Relaxed structures from a DFT study of interstitial H in amorphous In-Zn oxide (In:Zn = 1:5)

They can include metastable forms and reference structures, such as a clean host or a free molecule. Learned potentials proposed many of the starting structures, and made any amorphous part.

A periodic cell (HIn12O78Zn60, charge +1), relaxed in r2SCAN:
151
Lattice="12.2385 0 0 0 12.2385 0 0 0 12.2385" pbc="T T T"
Zn 7.616 3.375 0.031
O 11.352 3.082 0.13
Zn 6.161 6.488 0.052
O 9.332 10.124 0.053
O 2.131 1.653 0.24
Zn 10.208 4.829 0.283
O 11.972 8.899 0.366
Zn 0.898 6.37 0.482
Zn 1.193 0.03 0.713
Zn 6.356 0.202 0.666
Zn 4.172 2.025 0.708
Zn 0.924 3.082 0.709
O 1.982 4.777 0.705
In 10.089 1.575 0.933
O 6.478 2.103 0.872
O 11.448 12.118 1.128
O 8.99 3.704 1.402
O 4.513 0.194 1.484
O 11.451 5.954 1.53
Zn 3.73 10.639 1.565
O 6.829 10.72 1.708
Zn 1.104 9.286 1.818
O 1.878 7.49 1.885
Zn 10.879 7.812 1.921
Zn 8.717 10.144 1.895
In 4.013 7.188 1.97
O 8.971 8.126 1.963
O 6.025 6.254 2.058
O 1.903 11.003 2.192
O 4.29 3.089 2.421
Zn 2.686 4.152 2.51
Zn 7.377 2.086 2.574
O 0.957 3.262 2.714
Zn 5.611 4.443 2.657
O 9.09 1.204 2.777
O 4.359 9.067 2.793
Zn 7.576 7.165 2.91
Zn 11.187 11.277 2.903
Zn 11.825 4.615 2.955
O 11.726 9.306 2.956
Zn 8.874 4.512 3.06
Zn 4.446 1.128 3.22
O 3.5 5.715 3.523
In 6.049 10.357 3.616
Zn 1.662 6.674 3.686
O 9.362 10.689 3.671
O 6.35 0.884 3.835
O 7.065 3.767 3.789
Zn 0.963 1.801 3.965
O 11.674 0.603 4.054
O 10.409 3.905 4.129
O 2.81 1.04 4.222
Zn 10.267 2.026 4.193
O 8.689 6.096 4.175
O 7.072 8.583 4.161
Zn 2.187 11.464 4.191
Zn 8.268 0.007 4.398
O 0.239 5.703 4.518
Zn 0.166 8.993 4.735
Zn 3.567 9.128 4.682
O 4.288 10.945 4.657
O 1.932 8.137 4.953
Zn 6.266 2.301 5.11
Zn 10.557 5.973 5.093
In 9.097 9.124 5.089
Zn 4.372 5.103 5.296
O 0.728 10.769 5.33
O 10.876 7.951 5.5
O 7.077 11.058 5.5
O 9.48 0.954 5.678
O 1.168 2.586 5.731
O 4.675 3.221 5.672
In 7.771 4.833 5.689
Zn 3.057 2.264 5.805
Zn 6.253 7.851 5.809
Zn 0.975 4.51 5.852
In 11.205 11.972 6.004
O 6.025 5.925 6.139
Zn 5.25 11.627 6.246
O 4.335 8.221 6.306
O 2.796 5.217 6.466
Zn 2.589 7.136 6.547
O 7.469 2.935 6.557
O 9.509 5.45 6.747
O 7.905 8.425 6.73
O 9.909 10.43 6.733
Zn 11.831 7.954 7.216
O 5.191 0.981 7.348
Zn 1.272 10.832 7.263
O 3.147 10.996 7.275
Zn 8.742 1.57 7.352
In 7.852 10.537 7.498
O 0.177 0.276 7.635
O 0.099 4.192 7.552
Zn 0.62 2.238 7.714
Zn 5.853 2.814 7.694
Zn 8.954 7.105 7.731
O 1.236 7.113 7.937
Zn 3.354 0.497 8.014
Zn 10.406 4.255 7.973
O 2.666 2.288 8.096
Zn 3.276 4.193 8.068
In 4.219 9.349 8.102
O 5.811 10.661 8.093
Zn 5.816 6.164 8.22
O 0.192 9.594 8.215
O 8.047 0.136 8.616
O 9.919 2.495 8.601
O 5.127 4.417 8.559
O 10.513 7.743 8.666
Zn 10.475 9.776 8.704
O 7.615 6.468 8.982
In 0.764 5.45 9.138
O 5.209 7.801 9.216
In 5.899 0.215 9.36
O 8.402 9.63 9.371
Zn 1.15 8.483 9.489
O 6.56 2.219 9.583
Zn 12.224 0.067 9.681
Zn 7.088 8.268 9.729
O 2.891 9.226 9.736
O 0.421 1.98 9.831
O 2.413 4.499 9.846
O 11.108 4.964 9.795
O 3.74 0.31 9.979
Zn 8.483 2.113 9.953
O 10.731 11.154 10.071
Zn 5.593 3.706 10.347
Zn 10.825 6.853 10.346
In 2.476 2.143 10.366
Zn 11.043 3.033 10.363
Zn 8.282 5.396 10.381
In 8.683 11.358 10.642
O 0.564 7.086 10.819
Zn 2.924 10.938 10.812
O 9.04 3.744 10.939
Zn 4.049 8.149 10.89
O 1.063 11.359 11.185
O 6.574 11.51 11.172
O 4.086 3.142 11.375
O 8.976 1.001 11.532
O 6.633 4.887 11.458
Zn 3.305 4.964 11.537
O 9.451 6.519 11.623
O 6.867 8.204 11.732
H 0.08 8.369 11.852
Zn 11.322 10.668 11.91
O 4.138 6.665 12.119
O 4.11 9.819 12.07
Zn 8.808 8.229 12.201
Zn 6.062 9.895 12.215

A periodic cell (HIn12O78Zn60, charge +1), relaxed in HSE06:
151
Lattice="12.2385 0 0 0 12.2385 0 0 0 12.2385" pbc="T T T"
Zn 7.622 3.384 0.035
O 11.347 3.068 0.131
Zn 6.142 6.479 0.054
O 9.314 10.123 0.052
O 2.119 1.655 0.225
Zn 10.205 4.827 0.285
O 11.966 8.894 0.355
Zn 0.893 6.373 0.496
Zn 1.189 0.023 0.695
Zn 6.341 0.201 0.661
Zn 4.152 2.027 0.701
Zn 0.918 3.083 0.716
O 1.975 4.777 0.705
In 10.088 1.568 0.913
O 6.494 2.097 0.873
O 11.444 12.12 1.123
O 8.989 3.714 1.399
O 4.507 0.197 1.478
O 11.448 5.952 1.538
Zn 3.74 10.633 1.568
O 6.809 10.712 1.725
Zn 1.094 9.279 1.81
O 1.882 7.489 1.893
Zn 10.869 7.813 1.915
Zn 8.696 10.129 1.898
In 4.006 7.179 1.972
O 8.96 8.118 1.955
O 6.016 6.255 2.057
O 1.909 10.991 2.179
O 4.295 3.09 2.406
Zn 2.692 4.154 2.503
Zn 7.387 2.075 2.572
Zn 5.623 4.436 2.645
O 0.965 3.265 2.717
O 9.109 1.207 2.751
O 4.363 9.044 2.797
Zn 7.575 7.161 2.923
O 11.722 9.309 2.947
Zn 11.183 11.288 2.904
Zn 11.832 4.615 2.969
Zn 8.884 4.485 3.075
Zn 4.457 1.128 3.211
O 3.499 5.717 3.521
In 6.046 10.328 3.624
Zn 1.668 6.679 3.7
O 9.356 10.683 3.67
O 6.362 0.896 3.848
O 7.069 3.77 3.785
Zn 0.973 1.813 3.977
O 11.685 0.603 4.066
O 10.418 3.893 4.13
O 2.818 1.033 4.22
Zn 10.266 2.012 4.184
O 8.685 6.081 4.176
O 7.08 8.58 4.173
Zn 2.18 11.467 4.171
Zn 8.264 0.001 4.403
O 0.234 5.71 4.527
O 4.295 10.929 4.648
Zn 0.158 9.002 4.725
Zn 3.576 9.11 4.69
O 1.925 8.144 4.962
Zn 6.271 2.329 5.104
Zn 10.548 5.99 5.095
In 9.092 9.15 5.108
Zn 4.373 5.111 5.316
O 0.72 10.776 5.321
O 10.864 7.973 5.503
O 7.077 11.042 5.498
O 9.482 0.946 5.673
O 1.187 2.599 5.735
O 4.674 3.228 5.664
In 7.774 4.842 5.691
Zn 3.069 2.257 5.796
Zn 6.262 7.854 5.825
Zn 0.98 4.518 5.864
In 11.205 11.977 6.004
O 6.04 5.929 6.141
Zn 5.255 11.622 6.24
O 4.335 8.223 6.324
O 2.8 5.23 6.479
O 7.473 2.954 6.552
Zn 2.575 7.145 6.557
O 9.504 5.455 6.747
O 7.912 8.443 6.735
O 9.901 10.452 6.731
Zn 11.816 7.961 7.229
Zn 1.269 10.833 7.247
O 5.197 0.977 7.342
Zn 8.747 1.577 7.342
O 3.145 10.991 7.287
In 7.849 10.546 7.504
O 0.171 0.276 7.625
O 0.105 4.192 7.56
Zn 0.637 2.237 7.716
Zn 5.865 2.808 7.697
Zn 8.952 7.11 7.736
O 1.218 7.107 7.941
Zn 3.379 0.488 8.032
Zn 10.414 4.257 7.968
O 2.675 2.278 8.108
Zn 3.278 4.186 8.076
In 4.226 9.357 8.107
O 5.811 10.666 8.097
Zn 5.823 6.156 8.234
O 0.193 9.597 8.211
O 8.043 0.137 8.607
O 9.913 2.501 8.593
O 5.129 4.41 8.559
O 10.502 7.759 8.674
Zn 10.474 9.79 8.701
O 7.618 6.469 8.987
In 0.762 5.451 9.136
O 5.208 7.808 9.209
In 5.912 0.213 9.358
O 8.39 9.646 9.368
Zn 1.156 8.484 9.483
O 6.562 2.207 9.582
Zn 12.222 0.062 9.678
Zn 7.087 8.269 9.723
O 2.9 9.219 9.728
O 0.43 1.976 9.832
O 2.403 4.513 9.837
O 11.118 4.968 9.791
O 3.757 0.31 9.988
Zn 8.489 2.112 9.951
O 10.725 11.154 10.078
Zn 5.59 3.69 10.346
Zn 10.835 6.854 10.344
In 2.475 2.132 10.361
Zn 11.049 3.039 10.36
Zn 8.279 5.404 10.402
In 8.682 11.354 10.643
O 0.563 7.095 10.823
Zn 2.93 10.931 10.803
O 9.041 3.741 10.934
Zn 4.06 8.152 10.891
O 1.07 11.355 11.174
O 6.581 11.513 11.168
O 4.07 3.139 11.36
O 8.991 0.992 11.519
O 6.624 4.882 11.455
Zn 3.284 4.961 11.534
O 9.459 6.525 11.618
O 6.853 8.197 11.723
H 0.071 8.359 11.847
Zn 11.306 10.664 11.915
O 4.126 6.666 12.128
O 4.117 9.821 12.069
Zn 8.786 8.224 12.202
Zn 6.069 9.897 12.213

A periodic cell (HIn12O78Zn60, charge +1), relaxed in r2SCAN:
151
Lattice="12.2385 0 0 0 12.2385 0 0 0 12.2385" pbc="T T T"
Zn 6.184 6.424 0.043
Zn 6.113 9.849 0.016
O 9.313 10.078 0.052
O 2.057 1.666 0.244
O 11.309 3.143 0.286
Zn 0.836 6.617 0.435
O 11.97 8.756 0.384
Zn 10.189 4.93 0.461
Zn 6.343 0.19 0.664
Zn 4.165 2.033 0.69
Zn 0.929 3.167 0.74
O 1.913 4.888 0.718
O 6.478 2.091 0.829
Zn 1.214 0.061 0.884
In 10.133 1.493 0.882
O 11.467 12.053 1.083
O 4.485 0.188 1.444
O 8.854 3.848 1.399
O 11.462 6.001 1.588
Zn 3.739 10.607 1.606
Zn 1.029 9.313 1.74
O 6.834 10.724 1.725
O 1.925 7.546 1.907
Zn 10.896 7.904 1.863
Zn 8.712 10.119 1.909
In 4.029 7.199 1.951
O 8.96 8.117 1.981
O 6.043 6.258 2.051
O 1.92 10.98 2.239
O 4.295 3.103 2.403
Zn 7.407 2.16 2.516
Zn 2.706 4.217 2.475
O 9.103 1.236 2.698
O 1 3.297 2.74
Zn 5.613 4.46 2.669
O 4.41 9.061 2.815
Zn 7.578 7.155 2.937
Zn 11.193 11.254 2.878
Zn 11.863 4.651 2.96
O 11.725 9.345 3.034
Zn 8.876 4.574 3.092
Zn 4.475 1.126 3.177
O 3.535 5.732 3.531
In 6.063 10.334 3.642
Zn 1.662 6.709 3.661
O 9.35 10.702 3.678
O 6.382 0.919 3.787
O 7.073 3.793 3.808
Zn 0.993 1.8 3.936
O 11.681 0.628 3.973
Zn 10.264 2.049 4.119
O 10.424 3.926 4.107
O 2.835 1.019 4.173
O 8.705 6.133 4.247
O 7.099 8.579 4.192
Zn 2.21 11.44 4.242
Zn 8.228 0.016 4.342
O 0.267 5.727 4.534
Zn 3.591 9.108 4.679
O 4.289 10.94 4.678
Zn 0.2 8.996 4.774
O 1.954 8.142 4.962
Zn 6.304 2.323 5.078
Zn 10.593 5.968 5.14
In 9.134 9.098 5.091
Zn 4.394 5.119 5.303
O 0.726 10.794 5.376
O 7.062 11.08 5.506
O 9.449 0.969 5.588
O 10.902 7.948 5.554
Zn 3.129 2.256 5.708
O 1.26 2.601 5.689
O 4.721 3.229 5.684
In 7.793 4.839 5.728
Zn 1.028 4.521 5.822
Zn 6.285 7.842 5.844
In 11.156 11.955 5.872
O 6.043 5.917 6.163
O 4.362 8.218 6.306
Zn 5.247 11.631 6.256
O 2.825 5.21 6.482
Zn 2.603 7.133 6.542
O 7.471 2.927 6.575
O 7.95 8.402 6.748
O 9.911 10.447 6.734
O 9.549 5.377 6.791
Zn 8.682 1.506 7.274
Zn 11.855 8.004 7.271
Zn 1.189 10.925 7.343
O 3.083 10.996 7.315
O 5.163 0.978 7.359
O 0.028 0.378 7.522
O 0.117 4.168 7.508
In 7.848 10.504 7.49
Zn 0.682 2.26 7.624
Zn 5.833 2.81 7.686
Zn 9.021 7.072 7.756
O 1.258 7.145 7.917
Zn 3.344 0.487 8.042
Zn 10.441 4.112 7.979
Zn 3.266 4.166 8.08
In 4.198 9.341 8.094
O 5.799 10.653 8.086
O 2.631 2.257 8.164
Zn 5.836 6.14 8.245
O 0.205 9.631 8.311
O 8.043 0.117 8.6
O 10.001 2.242 8.555
O 5.113 4.402 8.569
O 10.53 7.78 8.717
Zn 10.498 9.813 8.748
O 7.648 6.446 8.977
In 0.757 5.46 9.084
Zn 11.26 0.668 9.216
O 5.237 7.798 9.2
In 5.896 0.199 9.359
O 8.418 9.632 9.374
O 6.546 2.199 9.581
Zn 1.162 8.486 9.572
O 11.057 4.997 9.704
Zn 7.123 8.237 9.727
O 2.366 4.452 9.836
O 2.931 9.215 9.77
O 0.295 2.03 9.891
Zn 8.473 2.054 9.905
O 3.737 0.307 10.015
O 10.759 11.261 10.105
In 2.387 2.162 10.374
Zn 5.556 3.679 10.36
Zn 8.364 5.362 10.354
Zn 10.917 6.907 10.414
Zn 11.075 3.226 10.544
O 0.656 6.957 10.704
In 8.664 11.312 10.675
H 0.855 11.699 10.729
O 9.069 3.659 10.858
Zn 4.094 8.096 10.877
Zn 3.154 10.894 10.854
O 6.557 11.476 11.173
O 4.031 3.151 11.379
O 6.675 4.865 11.385
O 1.253 11.157 11.424
O 8.965 0.971 11.512
Zn 3.214 4.981 11.533
O 9.488 6.483 11.616
O 6.886 8.159 11.725
Zn 11.315 10.457 11.938
O 4.168 6.626 12.112
O 4.168 9.748 12.132
Zn 7.633 3.349 12.207
Zn 8.812 8.166 12.225

A periodic cell (HIn12O78Zn60, charge +1), relaxed in HSE06:
151
Lattice="12.2385 0 0 0 12.2385 0 0 0 12.2385" pbc="T T T"
Zn 6.138 9.864 0.008
Zn 7.649 3.513 0.094
Zn 6.185 6.404 0.08
O 9.293 10.12 0.057
O 1.998 1.689 0.252
O 11.203 3.207 0.42
Zn 0.849 6.63 0.432
O 11.978 8.757 0.379
Zn 10.129 5.112 0.518
Zn 6.323 0.223 0.627
Zn 4.038 2.02 0.693
O 1.907 4.877 0.714
In 10.219 1.384 0.777
O 6.618 2.1 0.836
Zn 0.865 3.195 0.767
Zn 1.244 0.027 0.861
O 11.506 12 1.077
O 4.49 0.216 1.423
O 8.462 4.705 1.373
O 11.498 6.039 1.608
Zn 3.773 10.598 1.597
Zn 1.039 9.307 1.735
O 6.797 10.733 1.747
O 1.929 7.545 1.919
Zn 10.902 7.934 1.863
Zn 8.673 10.123 1.915
In 4.015 7.17 1.967
O 8.969 8.138 1.976
O 5.992 6.268 2.075
O 1.954 10.969 2.221
O 4.34 3.102 2.37
Zn 2.74 4.213 2.465
O 9.194 1.408 2.558
Zn 7.398 2.053 2.566
Zn 5.728 4.416 2.591
O 1.029 3.308 2.755
O 4.403 9.033 2.814
Zn 7.632 7.076 2.906
Zn 11.195 11.255 2.893
Zn 11.883 4.66 2.963
O 11.736 9.368 3.027
Zn 8.908 4.469 3.13
Zn 4.504 1.126 3.166
O 3.491 5.731 3.549
In 6.048 10.258 3.645
Zn 1.651 6.706 3.678
O 9.324 10.727 3.682
O 6.41 0.88 3.841
O 7.104 3.726 3.814
Zn 0.997 1.804 3.932
O 11.693 0.613 3.99
O 2.848 1.018 4.143
Zn 10.273 2.008 4.095
O 10.45 3.888 4.072
O 7.123 8.537 4.168
Zn 2.226 11.438 4.217
O 8.7 6.107 4.293
Zn 8.181 12.184 4.473
O 0.247 5.723 4.557
Zn 3.588 9.075 4.682
O 4.277 10.914 4.656
Zn 0.199 9.022 4.768
O 1.937 8.142 4.978
Zn 6.311 2.331 5.097
Zn 10.571 5.989 5.134
In 9.121 9.091 5.08
Zn 4.388 5.105 5.299
O 0.731 10.819 5.37
O 10.895 7.975 5.528
O 7.008 10.991 5.527
O 9.439 0.959 5.578
Zn 3.134 2.246 5.668
O 1.272 2.594 5.685
O 4.715 3.216 5.666
In 7.801 4.835 5.747
Zn 1.022 4.518 5.84
Zn 6.301 7.804 5.824
In 11.157 11.956 5.886
O 6.046 5.891 6.165
O 4.366 8.204 6.31
Zn 5.2 11.588 6.27
O 2.825 5.19 6.489
Zn 2.603 7.112 6.54
O 7.476 2.932 6.587
O 7.954 8.394 6.733
O 9.893 10.457 6.705
O 9.559 5.359 6.797
Zn 11.868 7.981 7.244
Zn 8.679 1.495 7.289
Zn 1.207 10.932 7.323
O 3.105 10.994 7.327
O 5.16 0.962 7.351
O 0 0.379 7.543
O 0.127 4.139 7.53
In 7.829 10.459 7.499
Zn 0.678 2.238 7.592
Zn 5.842 2.789 7.693
Zn 9.021 7.06 7.748
O 1.252 7.104 7.908
Zn 10.45 4.104 7.997
Zn 3.367 0.482 8.088
Zn 3.252 4.135 8.086
In 4.211 9.318 8.095
O 5.79 10.635 8.109
O 2.588 2.228 8.208
Zn 5.837 6.097 8.263
O 0.239 9.609 8.261
O 8.033 0.071 8.56
O 9.965 2.254 8.567
O 5.095 4.363 8.567
O 10.537 7.794 8.668
Zn 10.528 9.817 8.689
O 7.653 6.423 8.957
In 0.756 5.443 9.093
O 5.233 7.772 9.192
In 5.919 0.183 9.348
Zn 11.23 0.701 9.258
O 8.408 9.603 9.368
Zn 1.194 8.469 9.531
O 6.56 2.172 9.573
O 11.063 5 9.711
Zn 7.118 8.198 9.731
O 2.354 4.442 9.842
O 2.955 9.198 9.76
Zn 8.466 2.12 9.948
O 3.77 0.31 10.036
O 0.237 2.038 10.016
O 10.784 11.216 10.073
In 2.341 2.178 10.382
Zn 5.547 3.626 10.364
Zn 8.355 5.393 10.394
Zn 10.951 6.944 10.362
Zn 11.05 3.285 10.642
In 8.683 11.289 10.623
O 0.676 6.958 10.688
H 0.862 11.675 10.715
Zn 3.174 10.883 10.83
O 9.062 3.687 10.95
Zn 4.124 8.091 10.887
O 6.597 11.497 11.17
O 6.621 4.885 11.321
O 9.123 0.937 11.377
O 4.005 3.126 11.375
O 1.285 11.154 11.405
Zn 3.213 4.974 11.537
O 9.511 6.589 11.532
O 6.867 8.153 11.727
Zn 11.302 10.428 11.914
O 4.154 6.625 12.128
O 4.196 9.764 12.117
Zn 8.79 8.204 12.225

A periodic cell (HIn12O78Zn60, charge +1), relaxed in r2SCAN:
151
Lattice="12.2385 0 0 0 12.2385 0 0 0 12.2385" pbc="T T T"
Zn 6.172 6.422 0.036
Zn 6.123 9.847 0.017
O 9.242 10.094 0.044
O 2.046 1.621 0.215
O 11.325 3.151 0.245
Zn 10.2 4.925 0.426
Zn 0.868 6.564 0.423
O 12.009 8.91 0.364
Zn 6.32 0.189 0.656
Zn 4.139 2.018 0.683
Zn 0.935 3.13 0.721
O 1.925 4.856 0.704
O 6.468 2.09 0.831
Zn 1.204 0.021 0.879
In 10.099 1.555 0.897
O 11.442 12.097 1.091
O 4.467 0.183 1.443
O 8.906 3.79 1.38
O 11.471 6.02 1.549
Zn 3.71 10.601 1.584
O 6.82 10.729 1.723
Zn 10.919 7.935 1.802
Zn 1.04 9.311 1.821
In 4.028 7.195 1.942
O 1.913 7.536 1.891
Zn 8.694 10.118 1.917
O 6.041 6.249 2.043
O 8.976 8.119 1.964
O 1.925 10.983 2.308
O 4.28 3.091 2.394
Zn 7.374 2.119 2.527
Zn 2.694 4.204 2.474
O 9.086 1.23 2.719
O 0.986 3.284 2.721
Zn 5.603 4.446 2.652
O 4.396 9.056 2.809
Zn 11.857 4.654 2.93
Zn 7.588 7.152 2.917
Zn 11.181 11.265 2.88
O 11.702 9.343 3.041
Zn 8.867 4.536 3.071
Zn 4.448 1.114 3.18
O 3.525 5.728 3.517
In 6.049 10.333 3.635
Zn 1.659 6.702 3.653
O 9.344 10.702 3.674
O 6.353 0.899 3.799
O 7.062 3.774 3.788
Zn 0.986 1.798 3.934
O 11.677 0.622 3.986
Zn 10.263 2.044 4.131
O 10.428 3.92 4.085
O 2.827 1.023 4.204
O 8.694 6.107 4.212
O 7.097 8.575 4.171
Zn 2.204 11.442 4.282
Zn 8.229 0.014 4.35
O 0.253 5.725 4.508
Zn 3.579 9.105 4.67
O 4.287 10.932 4.684
Zn 0.181 8.994 4.784
O 1.94 8.139 4.95
Zn 6.283 2.312 5.08
Zn 10.577 5.961 5.114
In 9.126 9.102 5.085
Zn 4.383 5.12 5.29
O 0.711 10.783 5.398
O 10.884 7.937 5.548
O 7.065 11.069 5.497
O 9.449 0.967 5.6
Zn 3.107 2.268 5.734
O 1.232 2.61 5.684
O 4.708 3.235 5.679
In 7.78 4.831 5.705
Zn 1.008 4.529 5.809
Zn 6.275 7.839 5.823
In 11.154 11.953 5.891
O 6.035 5.915 6.148
Zn 5.255 11.634 6.245
O 4.352 8.211 6.295
O 2.812 5.213 6.468
Zn 2.59 7.134 6.533
O 7.467 2.923 6.561
O 7.935 8.398 6.735
O 9.902 10.439 6.734
O 9.532 5.377 6.768
O 5.164 0.984 7.341
Zn 8.698 1.519 7.287
Zn 11.832 7.996 7.266
O 3.069 10.99 7.311
Zn 1.178 10.917 7.367
O 0.033 0.374 7.537
O 0.102 4.188 7.496
In 7.841 10.501 7.482
Zn 0.658 2.273 7.623
Zn 5.834 2.819 7.678
Zn 9.004 7.063 7.738
O 1.245 7.139 7.911
Zn 3.337 0.488 8.011
Zn 10.425 4.121 7.963
O 2.631 2.261 8.128
Zn 3.261 4.173 8.067
In 4.194 9.339 8.082
O 5.79 10.656 8.073
Zn 5.827 6.141 8.228
O 0.181 9.618 8.311
O 8.032 0.116 8.594
O 10.005 2.262 8.566
O 5.107 4.404 8.565
O 10.506 7.773 8.707
Zn 10.477 9.801 8.757
O 7.636 6.442 8.968
In 0.748 5.454 9.085
O 5.229 7.796 9.187
In 5.891 0.212 9.336
Zn 11.372 0.608 9.29
O 8.4 9.632 9.369
Zn 1.166 8.469 9.54
O 6.553 2.208 9.569
O 11.045 5.007 9.694
Zn 7.112 8.234 9.714
O 0.306 2.071 9.847
O 2.366 4.454 9.824
O 2.928 9.211 9.761
Zn 8.481 2.066 9.903
O 3.743 0.323 9.985
O 10.713 11.252 10.11
In 2.384 2.144 10.351
Zn 5.552 3.674 10.355
Zn 8.347 5.367 10.35
Zn 10.903 6.906 10.399
Zn 11.055 3.219 10.506
O 0.641 6.965 10.714
In 8.621 11.337 10.652
Zn 3.2 10.917 10.822
O 9.061 3.674 10.862
Zn 4.098 8.099 10.872
O 6.527 11.487 11.162
O 4.023 3.131 11.365
O 6.665 4.856 11.392
O 8.953 0.984 11.519
Zn 3.225 4.966 11.517
O 9.479 6.49 11.611
O 1.388 11.004 11.567
O 6.874 8.151 11.713
H 1.171 10.08 11.784
Zn 11.193 10.565 11.96
O 4.156 6.621 12.104
O 4.188 9.737 12.125
Zn 7.628 3.342 12.21
Zn 8.793 8.17 12.213

A periodic cell (HIn12O78Zn60, charge +1), relaxed in HSE06:
151
Lattice="12.2385 0 0 0 12.2385 0 0 0 12.2385" pbc="T T T"
Zn 6.154 6.419 0.037
Zn 6.131 9.853 0.013
O 9.227 10.1 0.044
O 2.034 1.626 0.201
O 11.31 3.14 0.249
Zn 10.197 4.939 0.434
Zn 0.87 6.558 0.43
O 12.007 8.917 0.358
Zn 6.31 0.19 0.652
Zn 4.12 2.018 0.674
Zn 0.922 3.129 0.728
O 1.922 4.848 0.704
O 6.491 2.084 0.83
Zn 1.205 0.012 0.86
In 10.107 1.538 0.874
O 11.444 12.097 1.091
O 4.466 0.188 1.438
O 8.889 3.84 1.378
O 11.474 6.021 1.556
Zn 3.723 10.597 1.585
O 6.802 10.721 1.742
Zn 10.918 7.94 1.798
Zn 1.038 9.305 1.816
In 4.022 7.185 1.946
O 1.918 7.531 1.896
Zn 8.675 10.105 1.921
O 6.034 6.255 2.043
O 8.971 8.114 1.954
O 1.933 10.977 2.295
O 4.288 3.092 2.377
Zn 7.388 2.115 2.525
Zn 2.701 4.2 2.466
Zn 5.616 4.443 2.64
O 9.11 1.245 2.688
O 0.991 3.285 2.722
O 4.399 9.034 2.811
Zn 11.863 4.655 2.945
Zn 7.591 7.152 2.928
Zn 11.184 11.275 2.885
O 11.704 9.35 3.032
Zn 8.875 4.515 3.091
Zn 4.462 1.12 3.171
O 3.525 5.726 3.515
In 6.043 10.306 3.641
Zn 1.667 6.705 3.666
O 9.339 10.699 3.675
O 6.37 0.912 3.808
O 7.064 3.778 3.788
Zn 0.996 1.811 3.949
O 11.689 0.623 4
Zn 10.265 2.033 4.122
O 10.436 3.911 4.088
O 2.839 1.021 4.201
O 8.687 6.097 4.219
O 7.105 8.575 4.181
Zn 2.202 11.446 4.262
Zn 8.223 0.006 4.359
O 0.25 5.73 4.518
Zn 3.587 9.085 4.677
O 4.291 10.915 4.675
Zn 0.174 9.005 4.775
O 1.933 8.145 4.957
Zn 6.291 2.337 5.075
Zn 10.567 5.979 5.113
In 9.12 9.128 5.103
Zn 4.384 5.123 5.31
O 0.704 10.792 5.388
O 10.871 7.96 5.547
O 7.059 11.052 5.495
O 9.45 0.96 5.593
Zn 3.118 2.259 5.728
O 1.251 2.62 5.691
O 4.709 3.238 5.675
In 7.781 4.841 5.711
Zn 1.011 4.536 5.825
Zn 6.282 7.842 5.835
In 11.157 11.963 5.894
O 6.047 5.92 6.152
Zn 5.254 11.625 6.242
O 4.35 8.213 6.312
O 2.816 5.222 6.479
Zn 2.576 7.139 6.542
O 7.472 2.941 6.559
O 7.938 8.418 6.739
O 9.893 10.463 6.726
O 9.526 5.384 6.767
O 5.163 0.977 7.336
Zn 8.702 1.526 7.278
Zn 11.818 7.99 7.274
O 3.07 10.984 7.323
Zn 1.177 10.91 7.351
O 0.029 0.373 7.53
O 0.108 4.185 7.507
In 7.837 10.51 7.487
Zn 0.67 2.272 7.627
Zn 5.842 2.81 7.678
Zn 8.998 7.069 7.741
O 1.226 7.123 7.913
Zn 3.357 0.476 8.036
Zn 10.431 4.128 7.962
O 2.633 2.249 8.145
Zn 3.26 4.166 8.075
In 4.201 9.345 8.086
O 5.79 10.66 8.078
Zn 5.83 6.132 8.243
O 0.183 9.61 8.299
O 8.026 0.116 8.583
O 10.001 2.267 8.557
O 5.107 4.396 8.562
O 10.495 7.784 8.712
Zn 10.479 9.808 8.749
O 7.636 6.444 8.971
In 0.746 5.449 9.092
O 5.227 7.801 9.182
In 5.9 0.209 9.336
Zn 11.377 0.606 9.287
O 8.39 9.645 9.363
Zn 1.173 8.46 9.529
O 6.551 2.194 9.563
O 11.053 5.004 9.693
Zn 7.108 8.235 9.709
O 2.357 4.457 9.82
O 2.935 9.201 9.751
O 0.307 2.065 9.856
Zn 8.481 2.065 9.9
O 3.758 0.315 9.998
O 10.71 11.248 10.106
In 2.38 2.141 10.349
Zn 5.551 3.658 10.349
Zn 8.339 5.376 10.37
Zn 10.91 6.902 10.392
Zn 11.046 3.219 10.506
In 8.625 11.334 10.646
O 0.644 6.958 10.713
Zn 3.193 10.903 10.817
O 9.052 3.672 10.853
Zn 4.108 8.104 10.874
O 6.541 11.493 11.159
O 4.013 3.125 11.351
O 6.649 4.856 11.387
O 8.987 0.973 11.496
Zn 3.213 4.959 11.517
O 9.486 6.501 11.605
O 1.386 10.994 11.56
O 6.863 8.148 11.705
H 1.145 10.08 11.781
Zn 11.174 10.565 11.966
O 4.143 6.623 12.113
O 4.198 9.742 12.12
Zn 7.631 3.364 12.218
Zn 8.775 8.17 12.214
